Relaxed structures from a DFT study of amorphous Ti35Si22N43

They can include metastable forms and reference structures, such as a clean host or a free molecule. Learned potentials proposed many of the starting structures, and made any amorphous part.

A host's cell (N50Si26Ti40), relaxed in r2SCAN with forces of up to 0.13 eV/Å left:
116
Lattice="10.9217 0.0246 -0.2011 0.0218 11.1882 -0.069 -0.2009 -0.0712 10.9122" pbc="T T T"
Ti 9.283 5.051 -0.074
Ti 9.902 9.011 -0.114
N 9.437 7.158 -0.019
Si 8.093 0.598 0.113
Ti 10.292 2.123 0.25
N 0.963 9.612 0.321
N 4.622 1.048 0.426
Ti 6.956 9.525 0.358
N 6.561 7.518 0.497
Ti 4.27 10.121 0.674
Ti 3.214 6.198 0.805
Ti 6.067 5.537 0.884
N 3.444 8.292 0.898
Si 1.088 0.003 1.085
N 9.032 3.379 1.074
N 1.243 6.848 1.174
N 6.103 3.38 1.261
Si 1.763 8.473 1.359
N 3.118 3.035 1.543
Ti 6.256 1.119 1.693
Ti 8.255 7.376 1.655
Si 3.624 1.41 1.802
N 9.225 9.259 1.828
N 10.761 0.626 1.91
Si 1.428 3.172 1.944
N 5.841 10.248 1.917
N 2.61 0.028 1.989
Si 0.035 5.844 1.997
Ti 9.003 0.02 2.224
N 4.397 5.748 2.282
Ti 7.729 3.666 2.476
N 7.47 5.625 2.46
Ti 4.758 3.766 2.808
N 0.864 4.587 2.829
N 1.183 9.033 2.925
N 10.184 6.927 2.993
Si 10.422 8.682 3.002
N 7.806 1.438 3.144
N 4.668 1.622 3.173
N 7.009 8.057 3.429
Si 5.947 9.435 3.415
N 1.346 2.234 3.56
Ti 4.25 6.877 3.945
Ti 2.78 10.107 3.88
Ti 0.627 0.399 4.016
Si 7.091 6.396 3.956
N 4.373 8.872 3.95
N 6.404 3.527 4.124
N 9.607 3.429 4.216
Si 0.41 3.605 4.177
Si 8.884 1.872 4.431
Ti 6.186 1.566 4.505
N 3.716 4.009 4.526
N 9.705 8.779 4.609
Ti 3.106 2.016 4.687
Si 9.87 7.005 4.748
N 6.584 10.458 4.755
N 10.002 0.63 4.88
N 5.699 6.056 4.923
N 8.368 6.257 5.138
N 3.747 0.188 5.332
N 2.904 6.638 5.29
Ti 7.675 8.81 5.288
N 1.281 10.009 5.284
N 1.326 4 5.595
Ti 5.392 4.172 5.606
Si 2.788 4.918 5.654
N 8.013 1.945 5.941
Ti 4.846 9.703 5.894
N 0.222 6.726 6.021
Ti 8.63 4.119 6.14
Ti 1.689 8.105 6.055
Ti 10.444 10.103 6.086
N 5.21 2.237 6.219
N 5.92 8.164 6.336
Ti 2.084 0.047 6.665
Ti 7.577 11.128 6.738
Ti 9.968 1.584 6.828
Si 4.448 0.875 6.887
Ti 7.005 6.513 6.865
Si 0.439 3.659 7.085
N 6.798 4.487 7.103
Ti 4.253 6.964 7.083
N 3.722 4.922 7.164
N 5.74 11 7.446
Si 8.58 8.548 7.537
Ti 6.786 2.573 7.573
Si 0.343 5.957 7.569
N 0.341 0.284 7.751
Si 3.215 9.321 7.886
Si 9.152 5.657 8.235
Ti 6.01 9.045 8.261
Si -0.126 8.468 8.449
N 5.718 6.92 8.579
Si 2.142 7.392 8.693
Si 9.404 3.32 8.756
Ti 5.633 4.844 8.826
Si 3.26 0.952 8.872
Si 8.483 1.181 8.913
Ti 2.568 4.631 8.902
Ti 1.016 2.011 8.99
N 5.655 2.732 9.225
Si 8.149 10.041 9.23
Ti 1.189 10.452 9.233
N 2.832 2.654 9.31
Ti 5.648 0.493 9.636
Ti 7.48 6.976 9.701
N 5.1 9.661 10.03
N 7.107 5.027 10.196
Ti 0.198 6.535 10.182
Ti 4.698 7.638 10.252
Si 0.478 4.086 10.431
N 4.133 5.116 10.356
N 0.695 0.811 10.539
Ti 7.202 3.034 10.579
Ti 4.355 3.05 10.692

A host's cell (N50Si26Ti40), relaxed in r2SCAN with forces of up to 0.11 eV/Å left:
116
Lattice="11.4651 0.0231 -0.1139 0.0274 11.0748 -0.0716 -0.1102 -0.068 10.8842" pbc="T T T"
N 1.666 0.391 0.035
N 7.247 4.954 0.045
Ti 4.024 6.796 -0.039
Si 7.401 2.038 0.141
N 4.069 3.106 0.111
Si 6.612 6.609 0.161
N 7.093 9.8 0.182
Ti 10.732 8.12 0.432
N 4.638 0.144 0.624
Ti 2.702 4.356 0.764
Ti 2.937 1.559 0.877
Ti 5.609 4.182 0.896
Si 6.348 0.078 1.029
N 3.684 8.472 1.022
Ti 0.392 10.455 1.03
Si 9.51 2.273 1.091
Ti 8.144 8.406 1.175
Ti 8.762 5.222 1.338
N 9.75 9.994 1.281
N 1.469 2.88 1.512
N 4.054 5.67 1.725
N 9.546 7 1.765
Ti 0.05 4.226 1.954
Ti 2.115 7.615 2.044
N 0.445 8.602 2.145
Ti 5.299 7.395 2.232
Ti 3.68 10.139 2.204
N 9.115 1.44 2.678
Si 9.952 11.001 2.711
N 6.41 0.094 2.792
N 3.146 1.052 2.763
N 7.202 8.289 2.829
N 5.418 3.516 2.934
N 0.746 5.933 2.86
N 0.191 0.166 3.07
N 8.173 4.724 3.115
Ti 1.278 1.833 3.214
Si 4.479 4.955 3.244
Ti 10.824 7.329 3.244
Ti 4.93 1.598 3.371
Ti 9.333 3.169 3.509
N 4.81 9.086 3.483
Si 6.458 9.604 3.543
N 11.271 3.395 3.656
Ti 7.849 6.562 3.762
Ti 1.161 9.614 3.752
N 5.628 6.109 3.919
N 2.529 7.34 4.034
N 3.07 4.573 4.091
N 9.17 10.374 4.052
Si 1.851 5.763 4.188
Ti 7.773 0.69 4.377
Ti 6.763 3.999 4.429
Si 3.584 8.497 4.615
N 2.832 10.041 4.838
N 8.032 2.581 4.902
N 9.431 6.963 4.918
N 11.377 8.813 5.029
N 4.3 1.446 5.207
N 6.877 9.995 5.158
N 1.597 2.332 5.379
Si 0.358 3.562 5.378
Ti 8.952 9.08 5.413
Ti 4.868 10.541 5.379
Ti 3.464 3.204 5.568
Si 5.823 6.835 5.556
N 0.959 5.27 5.662
N 5.457 3.694 5.886
N 4.615 8.104 5.911
Ti 2.538 0.634 6.068
Ti 11.151 7.133 6.148
N 10.639 3.246 6.449
Si 11.245 9.856 6.466
Ti 8.312 6.38 6.556
Ti 8.675 2.685 6.727
Ti 5.565 1.867 6.797
Si 5.072 5.064 6.808
N 1.027 10.96 6.923
N 3.387 4.772 7.106
Ti 6.995 10.248 7.149
Si 1.883 5.532 7.196
N 8.248 4.497 7.328
Si 9.306 0.123 7.361
Ti 11.389 1.591 7.37
N 1.865 7.206 7.429
N 8.152 8.406 7.421
N 9.999 6.498 7.72
Ti 3.921 8.253 7.769
N 11.192 8.725 7.808
Si 4.528 10.948 7.903
Ti 10.185 4.575 8.001
Si 3.282 2.006 8.145
N 0.847 4.781 8.39
N 5.73 4.925 8.393
Si 9.606 8.076 8.354
N 5.503 9.581 8.594
Si 7.303 1.329 8.653
Si 1.182 8.078 8.762
Si 5.474 6.6 8.902
Ti 2.01 10.992 8.886
Si 1.374 3.134 8.963
Si 9.539 2.152 9.247
Ti 7.345 3.956 9.156
N 2.547 9.058 9.158
Si 10.844 -0.027 9.279
Ti 4.008 4.221 9.251
Ti 7.014 8.521 9.366
Ti 4.979 1.605 10.025
N 9.105 8.463 9.968
Si 0.857 5.544 10.053
N 2.623 5.483 10.104
N 0.508 7.255 10.134
Ti 4.216 9.577 10.219
Si 10.277 4.273 10.468
Ti 8.847 10.668 10.466
Ti 0.18 1.996 10.818

A host's cell (N50Si26Ti40), relaxed in r2SCAN with forces of up to 0.15 eV/Å left:
116
Lattice="11.1641 0.2149 -0.0826 0.2122 11.3461 -0.1501 -0.0819 -0.1507 11.1154" pbc="T T T"
N 6.186 8.348 0.179
N 9.11 8.457 0.156
Si 9.822 4.276 0.28
N 1.025 8.614 0.32
Si 4.211 2.699 0.403
N 6.058 11.111 0.353
Si 0.317 0.851 0.519
Ti 7.547 9.756 0.849
Ti 7.263 4.433 0.97
Ti 10.503 9.9 1.008
N 7.61 2.449 1.146
N 2.869 3.455 1.204
Ti 3.487 5.455 1.303
Si 1.329 2.698 1.43
N 0.144 3.902 1.352
N 7.631 6.294 1.394
Ti 2.988 9.035 1.444
N 3.416 11.107 1.441
N 4 7.396 1.496
N 10.743 6.595 1.577
Si 4.885 0.169 1.933
N 11.14 0.241 1.921
Ti 9.018 1.199 1.932
N 4.818 1.92 1.874
Ti 6.064 7.367 1.925
Ti 9.093 7.473 2.14
Ti 0.906 7.768 2.286
Si 0.394 5.151 2.498
N 7.417 8.784 2.66
Ti 6.545 2.319 2.766
N 1.96 5.89 2.819
N 10.386 9.013 2.83
Si 5.444 4.836 2.95
N 7.604 0.514 3.076
N 1.402 2.228 3.132
N 1.942 9.273 3.071
Ti 1.808 0.082 3.22
Ti 3.445 2.882 3.279
N 9.614 2.539 3.35
Ti 8.803 10.113 3.354
Ti 3.73 6.86 3.529
Si 8.389 3.771 3.782
N 5.768 6.371 3.844
Si 11.155 2.972 3.943
N 8.941 6.752 3.885
N 0.06 4.526 4.124
Si 5.009 11.216 4.233
Ti 0.415 9.625 4.288
N 3.64 1.166 4.361
Ti 7.33 7.758 4.364
N 7.114 2.781 4.669
Si 4.299 9.038 4.813
N 9.794 11.171 4.79
Ti 1.973 5.151 4.882
Ti 7.639 0.927 5.022
N 1.579 11.172 4.963
N 3.193 3.669 5.116
Ti 9.573 5.601 5.154
Ti 5.114 2.645 5.429
N 5.832 8.501 5.464
N 5.914 0.368 5.726
N 0.185 2.129 5.658
Ti 2.307 1.529 5.878
Si 10.173 1.114 6
Ti 5.73 6.289 6
Si 3.165 7.154 6.028
N 0.165 8.7 6.168
N 3.124 9.018 6.187
N 5.757 4.323 6.32
Ti 9.612 9.826 6.276
Ti 7.752 3.646 6.48
N 8.675 1.824 6.562
Si 8.258 7.317 6.663
Ti 1.514 10.35 6.703
N 9.525 4.506 6.92
Ti 6.676 9.426 6.886
Ti 0.171 3.637 7.03
Ti 3.873 4.261 7.047
N 4.066 2.173 7.116
Si 1.499 5.804 7.327
N 10.582 0.131 7.36
N 8.328 10.253 7.636
N 2.063 0.575 7.734
Ti 5.337 0.704 7.662
Si 0.491 7.856 7.683
Si 4.402 6.636 8.149
Ti 3.647 8.993 8.122
N 5.213 10.194 8.054
Ti 8.518 0.72 8.292
Ti 9.342 5.811 8.372
Si 6.759 7.193 8.43
N 1.561 8.983 8.473
Ti 2.802 2.16 8.663
N 10.402 7.731 8.748
N 6.66 1.255 8.822
N 0.805 2.801 8.802
Ti 0.376 0.802 8.894
Ti 8.754 8.897 9.096
N 3.602 3.979 9.167
Si 0.623 4.456 9.379
Si 7.276 4.523 9.454
Si 2.713 5.478 9.617
Ti 5.762 9.591 9.907
N 10.357 5.231 10.122
Si 1.658 9.326 10.12
Si 5.025 4.537 10.165
Si 9.67 1.985 10.319
N 3.457 9.475 10.324
N 3.602 1.321 10.37
N 1.466 11.085 10.375
Si 9.101 11.092 10.54
Ti 4.456 7.264 10.579
Ti 10.575 7.214 10.724
Ti 6.886 1.152 10.766
Ti 7.577 6.974 10.765
Si 3.188 11.196 10.838

A host's cell (N50Si26Ti40), relaxed in r2SCAN with forces of up to 0.14 eV/Å left:
116
Lattice="11.0478 -0.1079 -0.0498 -0.1122 11.6351 0.0535 -0.0484 0.055 11.3222" pbc="T T T"
Si 8.095 5.795 0.013
N 3.32 6.134 0.035
N 8.768 0.743 0.219
N 3.948 10.194 0.241
Ti 5.964 3.264 0.506
N 8.175 7.478 0.472
Si 6.682 8.443 0.536
N 4.109 3.634 0.598
Si 10.828 4.772 0.772
N 5.204 1.232 1.004
Ti 3.319 1.932 1.006
N 9.098 4.857 1.113
Si 0.42 7.169 1.172
Si 3.633 5.101 1.375
Ti 9.809 8.891 1.426
Ti 9.554 0.625 1.919
Si 1.271 3.382 1.864
N 3.46 8.216 2.034
N 2.061 10.93 1.997
N 6.193 8.436 2.155
Ti 3.884 10.202 2.239
N 4.916 5.786 2.346
N 10.387 10.554 2.329
N 6.587 3.395 2.399
Ti 9.193 6.511 2.433
N 2.375 4.692 2.514
Si 4.873 7.477 2.666
Ti 1.685 8.616 2.774
Ti 5.415 1.685 2.875
N 9.782 2.271 2.915
N 8.197 -0.002 3.021
N 3.554 1.93 3.139
Ti 8.589 3.877 3.066
Si 0.766 11.368 3.083
N 9.022 8.317 3.246
Si 6.077 4.854 3.251
N 5.087 11.278 3.363
Ti 0.786 5.7 3.456
Si 0.382 1.999 3.68
Ti 7.065 8.153 4.005
Ti 9.096 10.145 4.017
Si 6.686 11.381 3.969
Ti 2.626 3.431 4.15
N 9.726 5.598 4.093
N 1.472 7.328 4.233
N 3.037 9.819 4.283
N 5.089 7.801 4.353
Ti 3.423 0.448 4.521
N 6.714 1.325 4.588
Ti 8.812 1.582 4.559
N 7.062 9.949 4.832
N 8.496 3.416 5.081
Ti 7.746 5.281 5.121
Ti 9.584 7.535 5.093
Ti 4.93 9.76 5.09
Si 1.486 10.254 5.07
N 1.169 4.36 5.227
Ti 3.231 7.765 5.187
Si 4.856 4.524 5.4
N 3.871 5.942 5.753
N 7.687 7.271 5.835
Ti 10.515 4.945 5.93
N 9.642 9.536 5.91
Si 5.719 1.365 5.99
Si 0.937 7.291 6.018
N 4.677 11.532 6.048
Ti 0.838 2.6 6.223
Ti 5.62 7.061 6.308
Si 9.618 11.389 6.348
Si 3.675 2.622 6.518
N 4.204 8.809 6.621
Ti 7.775 9.101 6.723
Si 1.292 0.081 6.922
Ti 2.403 5.329 6.855
Ti 8.51 3.021 7.075
N 6.953 1.409 7.233
N 10.547 3.385 7.206
Ti 0.077 9.323 7.229
Si 6.438 4.654 7.291
Ti 8.334 6.397 7.711
Ti 4.542 10.607 7.73
N 6.445 10.181 7.844
Si 7.557 11.531 7.762
Si -0.045 6.83 8.083
Ti 3.301 7.857 8.087
N 5.271 7.162 8.293
Ti 5.637 2.373 8.523
N 8.151 8.232 8.568
Si 2.174 10.231 8.628
N 5.411 4.322 8.706
N 2.962 5.831 8.662
Ti 2.906 1.024 8.934
Ti 10.249 4.377 8.986
N 4.749 0.5 9.1
Ti 6.242 8.578 9.112
N 8.231 0.169 9.269
N 8.977 2.952 9.287
Ti 7.397 4.211 9.503
N 8.785 5.749 9.732
Ti 4.767 5.941 9.785
Ti 9.487 7.831 9.899
Si 10.881 10.176 9.851
Si 8.246 1.667 10.114
Ti 1.72 6.002 10.122
Si 1.279 8.5 10.193
N 6.662 2.372 10.269
N 0.372 4.641 10.546
N 2.53 1.097 10.793
N 5.459 7.791 10.793
Si 8.22 10.895 10.771
N 9.458 9.724 10.865
Ti 5.122 11.542 10.961
N 6.532 5.074 11.118
N 6.731 10.11 11.109
Ti 3.594 8.209 11.273
Ti 2.015 10.901 11.306
